Relaxed structures from a DFT study of Zn on Al's site at the antiphase boundary on (110) in AlAs (F-43m)

They can include metastable forms and reference structures, such as a clean host or a free molecule. Learned potentials proposed many of the starting structures, and made any amorphous part.

A guest at one site (Al107As108Zn, charge -1), relaxed in r2SCAN:
216
Lattice="0 11.3577 0 -12.0466 0 0 0 0 36.3408" pbc="T T T"
Al -10.039 3.056 0.907
Al -6.023 3.056 0.907
Al -2.008 3.056 0.907
As -8.031 4.476 0.89
As -4.016 4.476 0.89
As 0 4.475 0.889
Al -10.039 8.735 0.907
Al -6.023 8.734 0.907
Al -2.008 8.735 0.907
As -8.031 10.155 0.89
As -4.016 10.155 0.89
As 0 10.155 0.89
Al -8.031 0.219 2.892
Al -4.016 0.219 2.892
Al 0 0.219 2.892
As -10.039 1.637 2.925
As -6.023 1.638 2.926
As -2.008 1.637 2.925
Al -8.031 5.897 2.893
Al -4.016 5.897 2.893
Al 0 5.898 2.891
As -10.039 7.316 2.925
As -6.023 7.316 2.925
As -2.008 7.316 2.925
Al -10.039 3.077 4.936
Al -6.023 3.078 4.936
Al -2.008 3.077 4.936
As -8.032 4.484 4.884
As -4.015 4.484 4.884
As 0 4.483 4.88
Al -10.039 8.757 4.935
Al -6.023 8.756 4.936
Al -2.008 8.757 4.935
As -8.031 10.163 4.883
As -4.016 10.163 4.883
As 0 10.163 4.883
As -10.039 1.545 6.896
As -6.023 1.547 6.896
As -2.008 1.545 6.896
As -10.039 7.226 6.895
As -6.023 7.225 6.896
As -2.008 7.226 6.895
Al -8.031 0.085 6.991
Al -4.016 0.085 6.991
Al 0 0.084 6.992
Al -8.032 5.765 6.992
Al -4.015 5.765 6.992
Al 0 5.763 6.987
Al -8.034 4.178 8.976
Al -4.013 4.178 8.976
Al 0 4.177 8.968
Al -8.031 9.857 8.975
Al -4.016 9.857 8.975
Al 0 9.857 8.977
As -10.04 2.716 9.062
As -6.023 2.721 9.061
As -2.007 2.716 9.062
As -10.039 8.396 9.062
As -6.023 8.394 9.063
As -2.008 8.396 9.062
Al -10.04 1.188 11.04
Al -6.023 1.188 11.033
Al -2.007 1.188 11.04
Al -10.043 6.86 11.032
Al -6.024 6.853 11.03
Al -2.004 6.86 11.032
As -8.034 5.452 11.075
As -4.013 5.452 11.075
As 0 5.451 11.063
As -8.03 11.139 11.071
As -4.017 11.139 11.071
As 0 11.138 11.073
As -10.046 2.624 13.038
As -6.024 2.624 13.034
As -2.002 2.624 13.038
As -10.036 8.308 13.023
As -6.024 8.294 13.026
As -2.012 8.308 13.023
Al -8.038 4.037 13.079
Al -4.009 4.037 13.079
Al 0 4.064 13.089
Al -8.027 9.715 13.064
Al -4.02 9.715 13.064
Al 0 9.721 13.073
Al -10.066 6.867 15.041
Al -1.981 6.867 15.041
Al -10.032 1.208 15.078
Al -6.023 1.193 15.057
Al -2.015 1.208 15.078
As -8.039 5.462 15.068
As -4.008 5.462 15.068
As 0 5.462 15.067
Al -6.024 6.864 15.051
As -8.029 11.132 15.056
As -4.018 11.132 15.056
As 0 11.146 15.063
As -10.048 2.622 17.06
As -6.024 2.625 17.06
As -2 2.622 17.06
Al -8.054 4.01 17.06
Al -3.993 4.01 17.06
Zn 0 4.038 17.06
As -10.041 8.293 17.06
As -6.023 8.293 17.06
As -2.006 8.293 17.06
Al -8.035 9.71 17.06
Al -4.012 9.71 17.06
Al 0 9.716 17.06
Al -10.031 1.208 19.042
Al -2.015 1.208 19.042
Al -6.023 1.193 19.063
As -8.039 5.462 19.051
As -4.008 5.462 19.051
As 0 5.462 19.052
Al -10.066 6.867 19.079
Al -6.024 6.864 19.069
Al -1.981 6.867 19.079
As -8.029 11.132 19.063
As -4.017 11.132 19.063
As 0 11.146 19.057
Al -8.038 4.037 21.041
Al -4.009 4.037 21.041
Al 0 4.064 21.031
Al 0 9.721 21.047
As -10.046 2.624 21.082
As -6.024 2.624 21.086
As -2.001 2.624 21.082
As -10.035 8.308 21.097
As -6.023 8.294 21.094
As -2.011 8.309 21.097
Al -8.027 9.715 21.055
Al -4.02 9.715 21.055
As -8.034 5.452 23.044
As -4.013 5.452 23.044
As -8.03 11.139 23.049
As -4.017 11.139 23.049
As 0 11.138 23.047
Al -10.04 1.188 23.079
Al -6.023 1.188 23.086
Al -2.007 1.188 23.079
As 0 5.451 23.056
Al -10.043 6.86 23.088
Al -6.023 6.853 23.089
Al -2.004 6.86 23.087
As -10.04 2.716 25.058
As -6.023 2.72 25.059
As -2.007 2.716 25.057
Al -8.034 4.178 25.144
Al -4.013 4.178 25.144
As -10.038 8.396 25.058
As -6.023 8.394 25.057
As -2.008 8.396 25.058
Al -8.031 9.857 25.144
Al -4.016 9.857 25.144
Al 0 9.857 25.143
Al 0 4.177 25.151
Al -8.031 0.085 27.128
Al -4.016 0.085 27.128
Al 0 0.084 27.127
Al -8.032 5.765 27.127
Al -4.015 5.765 27.127
Al 0 5.763 27.132
As -10.039 1.545 27.223
As -6.023 1.547 27.223
As -2.008 1.545 27.223
As -10.039 7.226 27.225
As -6.023 7.225 27.223
As -2.008 7.226 27.225
Al -10.039 3.077 29.183
Al -6.023 3.078 29.183
Al -2.008 3.077 29.183
As -8.031 4.484 29.236
As -4.015 4.484 29.236
As 0 4.483 29.24
Al -10.039 8.757 29.184
Al -6.023 8.756 29.183
Al -2.008 8.757 29.184
As -8.031 10.163 29.237
As -4.016 10.163 29.237
As 0 10.163 29.237
Al -8.031 0.219 31.227
Al -4.016 0.219 31.227
Al 0 0.219 31.227
As -10.039 1.637 31.194
As -6.023 1.638 31.194
As -2.008 1.637 31.194
Al -8.031 5.897 31.227
Al -4.015 5.897 31.227
Al 0 5.898 31.229
As -10.039 7.316 31.194
As -6.023 7.316 31.194
As -2.008 7.316 31.194
Al -10.039 3.056 33.213
Al -6.023 3.056 33.213
Al -2.008 3.056 33.213
As -8.031 4.476 33.229
As -4.016 4.476 33.229
As 0 4.475 33.23
Al -10.039 8.735 33.213
Al -6.023 8.734 33.212
Al -2.008 8.735 33.213
As -8.031 10.154 33.229
As -4.016 10.155 33.229
As 0 10.155 33.229
Al -8.031 0.216 35.23
Al -4.016 0.216 35.23
Al 0 0.216 35.23
As -10.039 1.638 35.23
As -6.023 1.638 35.23
As -2.008 1.638 35.23
Al -8.031 5.895 35.23
Al -4.016 5.895 35.23
Al 0 5.895 35.23
As -10.039 7.317 35.23
As -6.023 7.317 35.23
As -2.008 7.317 35.23
